Relaxed point defects in Ca5P8 (C2/m)

Each is one defect in a periodic cell, named by the atoms that it adds and removes. Nearby atoms may have rearranged, and its site needn't be the most stable one. Unless it was free, the lattice is the bulk crystal's, which may come from another functional.

One P vacancy (Ca20P31, charge +3), relaxed in r2SCAN:
51
Lattice="-5.7913 -5.9505 7.114 -5.7913 5.9505 7.114 -8.0309 -5.9505 -7.1101" pbc="T T T"
Ca -9.31 -3.863 -3.592
P -11.606 -7.748 -1.821
P -11.607 -4.154 -1.821
P -8.155 -1.817 -1.793
Ca -10.405 -2.15 0.04
Ca -3.387 -2.056 -0.004
Ca -6.84 -3.728 0.113
Ca -10.677 -5.95 0.203
P -9.12 -7.754 1.789
P -9.121 -4.15 1.791
P -12.683 -10.049 1.875
P -12.963 -5.952 1.866
P -12.682 -1.854 1.877
P -5.615 -1.816 1.851
P -2.48 -0.001 1.884
P -9.533 -0.001 2.071
P -11.753 0 2.305
P -15.022 -5.952 2.44
P -8.072 -5.952 2.36
P -4.566 -0.003 2.412
Ca -15.103 -2.09 3.521
Ca -11.546 -7.894 3.551
Ca -11.547 -4.01 3.553
Ca -4.622 -4.008 3.582
Ca -8.028 -2.061 3.572
Ca -8.027 2.058 3.572
P -10.596 0 4.182
P -8.091 -5.951 4.679
P -4.65 -0.001 4.713
P -15.017 -5.951 4.769
P -7.02 -4.158 5.239
P -10.498 -1.84 5.205
P -6.744 -0.001 5.226
P -10.5 1.838 5.208
P -7.02 4.157 5.239
P -10.162 -5.951 5.264
P -13.948 -4.134 5.32
P -17.067 -5.951 5.388
Ca -12.559 -5.951 7.065
Ca -5.833 -5.952 7.082
Ca -9.177 -3.895 7.111
Ca -5.86 -2.069 7.067
Ca -9.316 -0.003 7.143
Ca -5.859 2.068 7.067
Ca -16.195 -3.802 7.152
Ca -12.629 -2.224 7.227
P -11.8 -0.002 8.879
P -11.406 -4.138 8.967
P -8.045 -1.793 8.96
P -8.048 1.789 8.96
Ca -10.411 -1.944 10.695

One P vacancy (Ca20P31, charge -1), loosely relaxed in r2SCAN:
51
Lattice="-5.7913 -5.9505 7.114 -5.7913 5.9505 7.114 -8.0309 -5.9505 -7.1101" pbc="T T T"
Ca -9.206 -4.018 -3.56
P -7.833 -5.938 -1.868
P -11.612 -7.738 -1.841
P -11.595 -4.104 -1.818
Ca -10.326 -2.007 -0.084
Ca -10.335 -5.916 -0.007
Ca -6.863 -3.952 0.021
Ca -13.82 -3.892 0.038
Ca -3.473 -2.088 0.003
P -9.114 -7.758 1.846
P -12.541 -1.825 1.808
P -5.711 -1.799 1.802
P -9.424 0.007 1.809
P -2.539 -0.004 1.82
P -12.578 -10.081 1.861
P -12.892 -5.983 1.907
P -9.097 -4.116 1.856
P -8.061 -5.939 2.403
P -11.507 -0.009 2.367
P -4.631 -0.004 2.361
P -14.967 -5.97 2.547
Ca -11.47 -7.954 3.54
Ca -11.544 -3.97 3.571
Ca -4.645 -3.954 3.553
Ca -14.979 -1.961 3.551
Ca -8.081 -1.959 3.562
Ca -8.06 1.968 3.554
P -8.101 -5.953 4.738
P -11.541 -0.008 4.724
P -4.643 0.022 4.729
P -15.015 -5.935 4.914
P -10.211 -5.969 5.278
P -17.181 -5.91 5.268
P -7.047 -4.117 5.268
P -13.956 -4.031 5.257
P -10.478 -1.817 5.259
P -6.739 0.01 5.288
P -10.46 1.799 5.258
P -7.052 4.119 5.269
Ca -12.781 -5.982 7.02
Ca -19.565 -5.949 7.068
Ca -16.165 -3.864 7.084
Ca -9.261 -3.878 7.113
Ca -12.716 -2.097 7.071
Ca -5.803 -2.071 7.126
Ca -9.2 -0.022 7.124
P -11.49 -4.153 8.918
P -7.991 -1.829 9.03
P -11.771 -0.03 8.956
P -7.996 1.793 9.016
Ca -10.428 -1.975 10.682

One P vacancy (Ca20P31, charge -3, atomic moments summing to 0.9 μB), relaxed in r2SCAN:
51
Lattice="-5.7913 -5.9505 7.114 -5.7913 5.9505 7.114 -8.0309 -5.9505 -7.1101" pbc="T T T"
Ca -9.142 -4.005 -3.578
P -11.596 -7.758 -1.856
P -11.604 -4.138 -1.856
P -7.871 -5.936 -1.76
P -8.169 -1.818 -1.849
Ca -10.282 -5.946 -0.052
Ca -13.808 -8.033 0.028
Ca -13.808 -3.874 0.028
Ca -6.907 -3.889 -0.018
Ca -3.462 -2.09 -0.017
Ca -13.761 -0.005 0.039
Ca -6.96 0.003 0.047
Ca -10.387 -2.009 0.077
P -12.661 -1.933 1.74
P -12.651 -9.984 1.766
P -9.272 0.002 1.768
P -2.535 0.009 1.824
P -9.112 -7.767 1.857
P -12.89 -5.959 1.851
P -9.114 -4.13 1.858
P -5.648 -1.817 1.862
P -14.962 -5.949 2.391
P -8.071 -5.948 2.404
P -4.605 0.004 2.397
Ca -11.545 -7.984 3.542
Ca -11.552 -3.904 3.527
Ca -14.921 -1.934 3.523
Ca -4.619 -3.963 3.569
Ca -8.133 -1.934 3.553
Ca -8.135 1.939 3.555
P -11.545 0.032 4.599
P -14.999 -5.947 4.719
P -8.105 -5.947 4.724
P -4.632 0.002 4.72
P -17.083 -5.947 5.246
P -10.186 -5.94 5.259
P -13.959 -4.125 5.263
P -7.038 -4.138 5.257
P -10.482 -1.83 5.341
P -6.706 -0.002 5.275
P -7.038 4.144 5.254
P -10.477 1.864 5.372
Ca -9.257 -3.847 7.09
Ca -12.697 -2.046 7.083
Ca -9.309 0.003 7.115
Ca -16.172 -3.939 7.188
P -11.443 -4.127 8.976
P -8.013 -1.804 8.969
P -11.778 0.002 8.981
P -8.015 1.804 8.972
Ca -10.413 -1.982 10.682

One P vacancy (Ca20P31, charge -2, atomic moments summing to 1.4 μB), relaxed in r2SCAN:
51
Lattice="-5.7913 -5.9505 7.114 -5.7913 5.9505 7.114 -8.0309 -5.9505 -7.1101" pbc="T T T"
Ca -9.139 -3.992 -3.597
P -11.59 -7.754 -1.862
P -11.593 -4.14 -1.861
P -8.168 -1.815 -1.858
P -7.848 -5.946 -1.763
Ca -13.802 -8.043 0.018
Ca -10.369 -5.948 0
Ca -13.803 -3.849 0.018
Ca -6.921 -3.837 0.022
Ca -3.441 -2.069 -0.007
Ca -13.751 0.002 0.023
Ca -6.96 0.003 0.038
Ca -10.389 -2.001 0.067
P -12.653 -9.986 1.757
P -12.89 -5.946 1.835
P -12.649 -1.909 1.76
P -5.637 -1.818 1.849
P -9.273 0.004 1.768
P -2.521 0.005 1.827
P -9.122 -7.762 1.853
P -9.123 -4.132 1.854
P -14.96 -5.946 2.382
P -8.072 -5.947 2.401
P -4.593 0.004 2.392
Ca -11.566 -7.974 3.514
Ca -11.565 -3.92 3.516
Ca -14.93 -1.95 3.516
Ca -8.113 -1.927 3.532
Ca -8.114 1.934 3.532
Ca -4.62 -3.964 3.563
P -15.002 -5.946 4.709
P -8.109 -5.946 4.716
P -4.628 0.003 4.716
P -11.556 0.003 4.824
P -17.083 -5.946 5.234
P -7.047 -4.134 5.247
P -7.047 4.143 5.245
P -10.19 -5.946 5.26
P -13.96 -4.127 5.257
P -10.499 -1.823 5.326
P -6.704 0.005 5.272
P -10.501 1.83 5.328
Ca -9.233 -3.873 7.107
Ca -12.712 -2.106 7.136
Ca -9.254 0.002 7.131
Ca -16.181 -3.942 7.181
P -11.431 -4.126 8.964
P -8.01 -1.803 8.962
P -11.782 0.003 8.961
P -8.013 1.81 8.961
Ca -10.41 -1.979 10.676

One P vacancy (Ca20P31, charge -4, atomic moments summing to 0.5 μB), relaxed in r2SCAN:
51
Lattice="-5.7913 -5.9505 7.114 -5.7913 5.9505 7.114 -8.0309 -5.9505 -7.1101" pbc="T T T"
Ca -9.1 -3.99 -3.629
P -11.592 -7.752 -1.871
P -11.593 -4.142 -1.87
P -7.876 -5.944 -1.769
P -8.183 -1.817 -1.838
Ca -10.297 -5.949 -0.055
Ca -13.809 -8.016 0.041
Ca -13.807 -3.874 0.04
Ca -6.911 -3.896 -0.033
Ca -3.457 -2.094 -0.03
Ca -6.957 0.002 0.042
Ca -10.41 -2.006 0.12
Ca -13.687 0.006 0.134
P -12.663 -9.871 1.744
P -12.65 -2.018 1.747
P -9.22 -0.003 1.771
P -2.532 0.004 1.812
P -9.111 -7.759 1.855
P -12.904 -5.944 1.867
P -9.114 -4.139 1.856
P -5.641 -1.823 1.853
P -14.976 -5.945 2.394
P -8.066 -5.948 2.408
P -4.598 0.002 2.386
Ca -11.579 -7.987 3.501
Ca -11.576 -3.909 3.508
Ca -14.89 -1.948 3.488
Ca -4.619 -3.964 3.578
Ca -8.128 -1.948 3.556
Ca -8.132 1.951 3.556
P -11.557 0.004 4.561
P -15.009 -5.945 4.731
P -8.098 -5.946 4.731
P -4.626 0.003 4.713
P -17.09 -5.948 5.261
P -10.183 -5.947 5.252
P -7.021 -4.152 5.271
P -13.978 -4.122 5.28
P -6.706 0.005 5.262
P -7.02 4.16 5.271
P -10.483 -1.846 5.351
P -10.487 1.856 5.351
Ca -9.248 -3.85 7.085
Ca -12.7 -2.046 7.08
Ca -9.323 0.007 7.109
Ca -16.209 -3.945 7.242
P -11.436 -4.124 8.968
P -8.05 -1.783 8.975
P -11.774 0.003 8.982
P -8.046 1.798 8.974
Ca -10.412 -1.981 10.691

One interstitial Ca atom (Ca21P32, charge +2), loosely relaxed in r2SCAN:
53
Lattice="-5.7913 -5.9505 7.114 -5.7913 5.9505 7.114 -8.0309 -5.9505 -7.1101" pbc="T T T"
Ca -9.27 -3.987 -3.593
P -11.628 -7.759 -1.854
P -7.729 -5.953 -1.906
P -11.629 -4.144 -1.853
P -8.291 -1.836 -1.78
Ca -10.007 -5.953 -0.451
Ca -13.811 -8.018 0.016
Ca -13.811 -3.883 0.017
Ca -6.788 -3.844 -0.02
Ca -10.446 -2.099 0.023
Ca -3.442 -2.092 0.02
Ca -7.022 -0.001 0.059
P -8.962 -7.805 1.719
P -8.955 -4.094 1.717
P -12.634 -10.123 1.846
P -12.632 -1.784 1.845
P -5.665 -1.809 1.832
P -9.452 -0.002 1.815
P -2.541 -0.001 1.817
P -13.023 -5.952 1.963
P -7.859 -5.951 2.306
P -11.511 -0.003 2.377
P -4.614 -0.001 2.385
P -15.091 -5.95 2.482
Ca -10.554 -5.944 2.645
Ca -15.064 -1.964 3.521
Ca -8.051 -1.959 3.532
Ca -8.052 1.958 3.531
Ca -4.629 -3.959 3.571
Ca -11.828 -8.258 3.765
Ca -11.833 -3.642 3.773
P -8.076 -5.95 4.71
P -11.462 -0.002 4.678
P -4.655 -0.001 4.703
P -15.111 -5.951 4.776
P -7.066 -4.125 5.247
P -7.065 4.124 5.244
P -17.175 -5.953 5.322
P -10.205 -5.951 5.295
P -14.086 -4.113 5.338
P -10.401 -1.785 5.264
P -6.719 0.001 5.28
P -10.403 1.782 5.263
Ca -5.831 -5.954 7.084
Ca -16.239 -3.856 7.138
Ca -9.234 -3.86 7.134
Ca -12.581 -2.109 7.1
Ca -9.123 0 7.076
P -11.458 -4.144 8.945
P -11.625 -0.002 8.914
P -8.022 -1.821 8.974
P -8.023 1.821 8.973
Ca -10.421 -1.996 10.684

One interstitial Ca atom (Ca21P32, charge +1, atomic moments summing to 0.5 μB), relaxed in r2SCAN:
53
Lattice="-5.7913 -5.9505 7.114 -5.7913 5.9505 7.114 -8.0309 -5.9505 -7.1101" pbc="T T T"
Ca -9.274 -3.989 -3.576
P -11.649 -7.765 -1.875
P -7.753 -5.952 -1.918
P -11.65 -4.137 -1.874
P -8.285 -1.832 -1.786
Ca -10.089 -5.951 -0.374
Ca -6.795 -3.833 -0.073
Ca -13.809 -8.021 0.015
Ca -13.811 -3.883 0.015
Ca -10.455 -2.091 -0.007
Ca -3.436 -2.112 0.076
Ca -7.019 -0.001 0.076
P -8.981 -7.831 1.583
P -8.985 -4.073 1.585
P -12.641 -10.126 1.834
P -12.641 -1.776 1.834
P -9.462 0 1.806
P -5.678 -1.821 1.86
P -2.549 -0.001 1.861
P -12.872 -5.953 1.954
P -7.824 -5.951 2.035
P -11.518 -0.001 2.371
P -4.629 -0.001 2.397
P -14.983 -5.952 2.467
Ca -10.261 -5.955 2.946
Ca -15.066 -1.964 3.537
Ca -8.07 -1.993 3.515
Ca -8.069 1.993 3.516
Ca -4.662 -3.985 3.563
Ca -11.846 -8.233 3.724
Ca -11.842 -3.674 3.723
P -11.479 -0.001 4.669
P -4.674 -0.001 4.7
P -15.082 -5.95 4.756
P -8.181 -5.951 4.901
P -10.408 -1.795 5.227
P -10.409 1.793 5.227
P -17.158 -5.95 5.282
P -14.076 -4.118 5.328
P -7.092 -4.109 5.306
P -6.736 -0.001 5.27
P -7.092 4.109 5.308
P -10.31 -5.951 5.578
Ca -12.584 -2.118 7.04
Ca -5.884 -5.95 7.101
Ca -16.245 -3.859 7.106
Ca -9.119 -0.001 7.055
Ca -9.226 -3.841 7.189
P -11.561 0 8.792
P -11.47 -4.132 8.973
P -7.977 -1.802 8.983
P -7.978 1.799 8.984
Ca -10.454 -1.967 10.677

One interstitial P atom (Ca20P33, charge +1), relaxed in r2SCAN:
53
Lattice="-5.7913 -5.9505 7.114 -5.7913 5.9505 7.114 -8.0309 -5.9505 -7.1101" pbc="T T T"
Ca -9.057 -3.868 -3.821
P -11.366 -4.317 -1.958
P -7.763 -6.233 -1.905
P -8.055 -1.754 -1.94
P -11.569 -7.885 -1.819
P -9.331 -4.855 -1.216
Ca -13.749 -3.871 0.035
Ca -6.931 -3.899 0.038
Ca -10.186 -2.186 -0.018
Ca -3.398 -2.118 -0.004
Ca -13.702 -0.04 -0.024
Ca -6.835 -0.029 -0.031
Ca -10.715 -6.221 0.507
P -12.441 -10.096 1.8
P -12.465 -1.853 1.819
P -5.619 -1.879 1.828
P -9.313 -0.052 1.794
P -2.458 -0.039 1.815
P -12.964 -5.979 1.906
P -9.023 -7.861 1.95
P -9.102 -4.206 2.022
P -11.39 -0.036 2.316
P -15.026 -5.954 2.417
P -4.534 -0.084 2.368
P -8.013 -6.003 2.458
Ca -14.994 -2.046 3.499
Ca -11.462 -7.95 3.595
Ca -11.514 -3.997 3.606
Ca -4.592 -4.047 3.565
Ca -8.021 -2.005 3.585
Ca -8 1.913 3.588
P -11.428 0.037 4.593
P -14.976 -5.946 4.711
P -4.56 -0.182 4.669
P -8.023 -6.003 4.758
P -17.04 -6.033 5.296
P -10.109 -5.997 5.295
P -6.98 -4.178 5.293
P -13.927 -4.131 5.25
P -10.516 -1.805 5.251
P -6.598 0.015 5.283
P -10.472 1.823 5.267
P -6.955 4.078 5.301
Ca -16.07 -3.937 7.089
Ca -9.205 -3.913 7.098
Ca -5.799 -2.134 7.073
Ca -9.316 -0.012 7.13
Ca -12.66 -2.185 7.209
P -8.026 -1.8 8.909
P -7.998 1.796 8.918
P -11.375 -4.204 8.993
P -11.744 -0.045 8.959
Ca -10.357 -2.006 10.661

One interstitial P atom (Ca20P33, charge +3), relaxed in r2SCAN:
53
Lattice="-5.7913 -5.9505 7.114 -5.7913 5.9505 7.114 -8.0309 -5.9505 -7.1101" pbc="T T T"
Ca -9.234 -3.939 -3.593
P -11.612 -7.782 -1.898
P -7.88 -5.901 -1.915
P -11.641 -4.166 -1.862
P -8.169 -1.818 -1.895
Ca -10.396 -6.003 -0.055
Ca -10.34 -2.099 -0.117
Ca -13.815 -8.067 0.018
Ca -6.985 -3.889 0.015
Ca -13.783 -3.877 0.055
Ca -3.462 -2.054 0.066
P -12.534 -9.995 1.811
P -12.877 -5.968 1.816
P -5.758 -1.837 1.808
P -12.387 -1.722 1.843
P -2.704 0.123 1.831
P -9.137 -4.306 1.866
P -9.306 0.116 1.944
P -9.085 -7.917 2.011
P -14.978 -5.975 2.336
P -11.533 0.154 2.439
P -7.927 -5.986 2.462
P -4.715 -0.111 2.468
Ca -11.523 -3.99 3.513
Ca -4.623 -4.003 3.508
Ca -14.998 -1.93 3.469
Ca -11.582 -7.917 3.595
Ca -8.046 -2.024 3.598
Ca -8.092 1.967 4.157
P -15.002 -5.956 4.626
P -11.567 0.061 4.738
P -8.04 -5.956 4.772
P -4.677 -0.029 4.762
P -13.958 -4.135 5.073
P -17.076 -5.985 5.216
P -10.128 -5.952 5.236
P -10.491 -1.76 5.193
P -7.013 -4.138 5.282
P -6.72 -0.098 5.372
P -10.592 1.872 5.367
P -6.964 4.184 5.388
Ca -12.539 -5.958 6.831
Ca -12.745 -2.023 6.85
Ca -16.216 -3.875 6.866
Ca -9.276 -3.788 7.029
Ca -19.489 -5.905 7.095
Ca -9.283 -0.005 7.151
P -13.864 -3.964 8.542
P -8.025 -1.837 8.915
P -11.735 -0.082 8.891
P -7.991 1.813 8.924
P -11.63 -4.121 9.063
Ca -10.413 -1.968 10.694

One interstitial P atom (Ca20P33, charge -1), relaxed in r2SCAN:
53
Lattice="-5.7913 -5.9505 7.114 -5.7913 5.9505 7.114 -8.0309 -5.9505 -7.1101" pbc="T T T"
Ca -9.341 -3.865 -3.672
P -7.595 -5.537 -2.588
P -8.201 -1.858 -1.906
P -11.743 -7.8 -1.831
P -11.679 -4.136 -1.844
P -8.409 -6.524 -0.945
Ca -7.054 -4.12 -0.128
Ca -6.875 -0.07 -0.06
Ca -10.329 -2.116 -0.038
Ca -3.452 -2.083 0.003
Ca -10.7 -5.932 0.22
P -12.44 -10.044 1.728
P -9.271 0.035 1.677
P -5.659 -1.853 1.826
P -12.473 -1.788 1.814
P -2.527 -0.03 1.846
P -12.969 -5.951 1.874
P -9.136 -4.118 1.909
P -9.148 -7.769 1.977
P -11.332 0.038 2.23
P -15.034 -5.921 2.413
P -8.077 -5.948 2.414
P -4.599 -0.06 2.413
Ca -8.06 -1.964 3.543
Ca -11.553 -7.954 3.584
Ca -11.525 -3.96 3.557
Ca -4.635 -3.974 3.564
Ca -8.033 1.985 3.563
Ca -14.942 -1.885 3.7
P -11.281 0.069 4.492
P -15.009 -5.964 4.716
P -8.096 -5.935 4.726
P -4.688 -0.022 4.733
P -13.898 -4.187 5.211
P -10.508 -1.782 5.24
P -17.072 -5.922 5.298
P -10.182 -5.936 5.286
P -7.036 -4.131 5.287
P -6.763 0.017 5.291
P -10.374 1.856 5.253
P -7.024 4.164 5.29
Ca -16.034 -3.712 7.031
Ca -19.53 -5.937 7.095
Ca -9.227 -3.891 7.11
Ca -5.84 -2.093 7.113
Ca -9.293 0.045 7.129
Ca -5.828 2.133 7.126
Ca -12.575 -2.265 7.354
P -8.083 -1.759 8.922
P -11.407 -4.187 8.981
P -11.766 -0.005 9.018
P -8.009 1.865 8.995
Ca -10.431 -1.953 10.712

One interstitial P atom (Ca20P33, charge -3), loosely relaxed in r2SCAN:
53
Lattice="-5.7913 -5.9505 7.114 -5.7913 5.9505 7.114 -8.0309 -5.9505 -7.1101" pbc="T T T"
Ca -9.307 -4.019 -3.521
P -7.763 -5.954 -1.868
P -11.539 -7.674 -1.778
P -11.621 -4.091 -1.773
P -8.461 -1.837 -1.711
Ca -6.826 -3.816 -0.084
Ca -10.459 -2.081 0.119
Ca -3.485 -2.116 0.075
Ca -7.043 -0.011 0.119
Ca -10.335 -5.912 0.185
P -8.914 -4.031 1.727
P -9.459 0.052 1.847
P -12.65 -10.131 1.861
P -12.967 -5.977 1.908
P -12.599 -1.841 1.905
P -5.656 -1.781 1.932
P -2.515 -0.029 1.901
P -7.494 -5.787 2.138
P -15.034 -5.928 2.424
P -11.538 -0.006 2.39
P -4.594 0.028 2.445
P -9.843 -7.305 2.96
Ca -8.144 2.127 3.517
Ca -11.32 -4.222 3.564
Ca -14.974 -1.993 3.6
Ca -7.966 -2.005 3.594
Ca -4.702 -3.933 3.652
Ca -12.087 -8.091 3.814
P -8.599 -6.23 4.543
P -11.491 -0.011 4.676
P -15.099 -5.907 4.757
P -4.622 0.052 4.771
P -10.35 -1.832 5.1
P -10.464 1.798 5.202
P -17.159 -5.867 5.338
P -13.974 -4.139 5.288
P -6.701 0.087 5.257
P -7.14 4.109 5.323
P -6.955 -3.987 5.394
P -10.552 -6.099 5.662
Ca -12.362 -2.089 6.906
Ca -9.056 0.003 6.954
Ca -5.889 -5.912 7.074
Ca -9.188 -3.956 7.097
Ca -5.817 -2.074 7.086
Ca -5.836 2.121 7.136
Ca -16.167 -3.787 7.164
P -14.307 -1.729 8.559
P -11.278 0.142 8.615
P -11.449 -4.11 9.016
P -8.03 -1.813 9.002
P -8.016 1.846 8.996
Ca -10.514 -1.865 10.682

One interstitial P atom (Ca20P33, charge +2, atomic moments summing to 0.5 μB), loosely relaxed in r2SCAN:
53
Lattice="-5.7913 -5.9505 7.114 -5.7913 5.9505 7.114 -8.0309 -5.9505 -7.1101" pbc="T T T"
Ca -9.07 -3.898 -3.883
P -11.376 -4.269 -1.977
P -7.746 -6.179 -1.9
P -8.098 -1.798 -1.918
P -11.536 -7.865 -1.807
P -9.342 -4.828 -1.235
Ca -13.759 -3.871 0.043
Ca -10.237 -2.143 0.046
Ca -3.395 -2.123 -0.008
Ca -13.737 -0.037 -0.018
Ca -6.838 -0.039 0.018
Ca -6.874 -3.898 0.074
Ca -10.712 -6.214 0.507
P -12.436 -10.096 1.792
P -5.604 -1.868 1.845
P -12.488 -1.844 1.84
P -2.45 -0.053 1.802
P -9.314 -0.046 1.809
P -9.023 -7.865 1.937
P -12.965 -5.995 1.919
P -9.092 -4.206 1.98
P -11.396 -0.032 2.315
P -15.032 -5.967 2.406
P -8.007 -6.017 2.447
P -4.518 -0.071 2.369
Ca -14.987 -2.049 3.502
Ca -11.458 -7.968 3.586
Ca -11.504 -4.006 3.59
Ca -4.594 -4.035 3.569
Ca -8.01 -1.998 3.586
Ca -7.992 1.914 3.59
P -11.403 0.033 4.585
P -15.022 -5.966 4.701
P -8.037 -6.004 4.749
P -4.539 -0.166 4.674
P -13.897 -4.199 5.241
P -10.52 -1.814 5.245
P -17.062 -6.033 5.309
P -10.126 -5.995 5.29
P -6.993 -4.182 5.277
P -6.573 0.018 5.282
P -10.465 1.82 5.264
P -6.966 4.08 5.292
Ca -16.053 -3.936 7.097
Ca -9.204 -3.915 7.093
Ca -5.796 -2.138 7.066
Ca -9.313 -0.01 7.131
Ca -12.655 -2.178 7.216
P -8.031 -1.808 8.9
P -7.998 1.791 8.929
P -11.373 -4.202 8.993
P -11.736 -0.046 8.963
Ca -10.368 -1.999 10.654

One interstitial P atom (Ca20P33, charge +4, atomic moments summing to 0.5 μB), relaxed in r2SCAN:
53
Lattice="-5.7913 -5.9505 7.114 -5.7913 5.9505 7.114 -8.0309 -5.9505 -7.1101" pbc="T T T"
Ca -9.244 -3.945 -3.59
P -11.631 -7.766 -1.913
P -7.868 -5.893 -1.921
P -11.66 -4.16 -1.879
P -8.167 -1.834 -1.881
Ca -10.398 -5.998 -0.079
Ca -10.355 -2.127 -0.104
Ca -13.815 -8.049 0.027
Ca -6.975 -3.892 0.01
Ca -13.788 -3.87 0.056
Ca -3.442 -2.062 0.065
P -12.555 -9.999 1.812
P -12.866 -5.947 1.842
P -5.741 -1.868 1.808
P -2.719 0.137 1.822
P -9.061 -7.944 1.944
P -9.14 -4.319 1.855
P -12.399 -1.732 1.862
P -9.307 0.114 1.943
P -14.961 -5.951 2.362
P -7.914 -5.978 2.449
P -11.553 0.151 2.435
P -4.72 -0.133 2.453
Ca -11.491 -3.977 3.53
Ca -4.615 -4.009 3.52
Ca -15.01 -1.891 3.477
Ca -11.57 -7.928 3.576
Ca -8.034 -2.038 3.593
Ca -8.095 1.969 4.141
P -15.019 -5.99 4.663
P -11.554 0.078 4.734
P -8.037 -5.97 4.766
P -4.702 -0.015 4.751
P -13.965 -4.143 5.14
P -17.085 -5.996 5.245
P -10.122 -5.961 5.225
P -10.466 -1.739 5.19
P -7.015 -4.152 5.28
P -6.736 -0.097 5.371
P -10.582 1.886 5.361
P -6.961 4.174 5.377
Ca -12.473 -6.031 6.822
Ca -16.3 -3.837 6.86
Ca -12.698 -1.971 6.865
Ca -9.275 -3.782 7.021
Ca -19.502 -5.924 7.102
Ca -9.265 0.024 7.16
P -13.891 -4.006 8.497
P -8.012 -1.81 8.947
P -11.719 -0.061 8.893
P -11.688 -4.129 9.027
P -7.971 1.833 8.965
Ca -10.426 -1.965 10.689

One interstitial P atom (Ca20P33, charge -2, atomic moments summing to 0.4 μB), loosely relaxed in r2SCAN:
53
Lattice="-5.7913 -5.9505 7.114 -5.7913 5.9505 7.114 -8.0309 -5.9505 -7.1101" pbc="T T T"
Ca -9.294 -4.015 -3.518
P -7.787 -5.947 -1.853
P -11.583 -7.716 -1.785
P -11.618 -4.12 -1.778
P -8.418 -1.827 -1.718
Ca -6.827 -3.816 -0.082
Ca -13.842 -3.864 0.038
Ca -0.083 -0.014 -0.018
Ca -10.441 -2.084 0.111
Ca -3.476 -2.095 0.053
Ca -6.985 0.004 0.074
Ca -10.35 -5.936 0.191
P -8.907 -4.046 1.74
P -12.647 -10.134 1.826
P -9.458 0.049 1.836
P -12.956 -6.011 1.883
P -12.593 -1.854 1.907
P -5.657 -1.786 1.906
P -2.508 -0.018 1.897
P -7.538 -5.784 2.171
P -15.023 -5.935 2.409
P -11.536 -0.013 2.388
P -4.594 0.024 2.43
P -9.834 -7.102 3.133
Ca -11.341 -4.198 3.548
Ca -8.016 -1.977 3.549
Ca -8.149 2.104 3.527
Ca -4.672 -3.942 3.602
Ca -14.977 -1.987 3.604
Ca -12.066 -8.114 3.766
P -8.392 -6.112 4.606
P -15.095 -5.912 4.748
P -11.513 -0.002 4.689
P -4.631 0.031 4.759
P -10.385 -1.82 5.13
P -10.477 1.812 5.201
P -17.161 -5.879 5.324
P -7.109 -4.172 5.277
P -13.963 -4.145 5.274
P -6.714 0.036 5.262
P -7.102 4.115 5.298
P -10.398 -5.958 5.656
Ca -12.44 -2.085 6.93
Ca -9.092 0.02 6.97
Ca -16.164 -3.814 7.139
Ca -5.835 -2.121 7.074
Ca -9.219 -3.878 7.178
P -11.326 0.145 8.643
P -14.389 -1.739 8.66
P -11.467 -4.116 9.023
P -8.021 -1.819 8.981
P -8.004 1.846 8.984
Ca -10.485 -1.893 10.672

Ca in place of one P atom (Ca21P31, charge +1, atomic moments summing to 1 μB), relaxed in r2SCAN:
52
Lattice="-5.7913 -5.9505 7.114 -5.7913 5.9505 7.114 -8.0309 -5.9505 -7.1101" pbc="T T T"
Ca -9.181 -3.956 -3.588
P -11.581 -7.752 -1.911
P -11.583 -4.145 -1.911
P -8.175 -1.809 -1.88
P -7.872 -5.951 -1.714
Ca -10.417 -2.066 -0.054
Ca -10.439 -5.948 0.018
Ca -3.388 -2.059 0
Ca -7.019 -3.634 0.108
P -12.71 -9.863 1.679
P -12.707 -2.04 1.681
P -9.223 0.002 1.654
P -12.885 -5.946 1.793
P -5.614 -1.806 1.818
P -2.476 0.001 1.83
P -9.179 -7.775 1.857
P -9.181 -4.123 1.859
P -14.932 -5.947 2.378
P -8.112 -5.948 2.353
P -4.562 0 2.365
Ca -11.557 0 3.097
Ca -11.603 -7.902 3.507
Ca -11.599 -3.995 3.511
Ca -4.612 -3.97 3.505
Ca -14.974 -1.992 3.524
Ca -8.074 -1.942 3.49
Ca -8.073 1.945 3.49
P -15.016 -5.948 4.687
P -8.087 -5.949 4.682
P -4.594 0.001 4.655
P -17.101 -5.948 5.191
P -10.16 -5.95 5.242
P -13.968 -4.135 5.235
P -7.043 -4.129 5.194
P -6.692 0.002 5.167
P -7.042 4.134 5.192
P -10.551 -1.789 5.412
P -10.554 1.793 5.411
P -11.619 0.002 5.839
Ca -5.777 -2.042 7.018
Ca -8.915 0 7.033
Ca -5.779 2.046 7.016
Ca -19.567 -5.95 7.076
Ca -12.655 -5.948 7.054
Ca -16.209 -3.881 7.059
Ca -9.179 -3.891 7.113
Ca -12.809 -2.315 7.222
P -11.405 -4.144 8.934
P -7.962 -1.817 8.94
P -11.823 0.001 8.853
P -7.966 1.819 8.938
Ca -10.401 -1.978 10.62
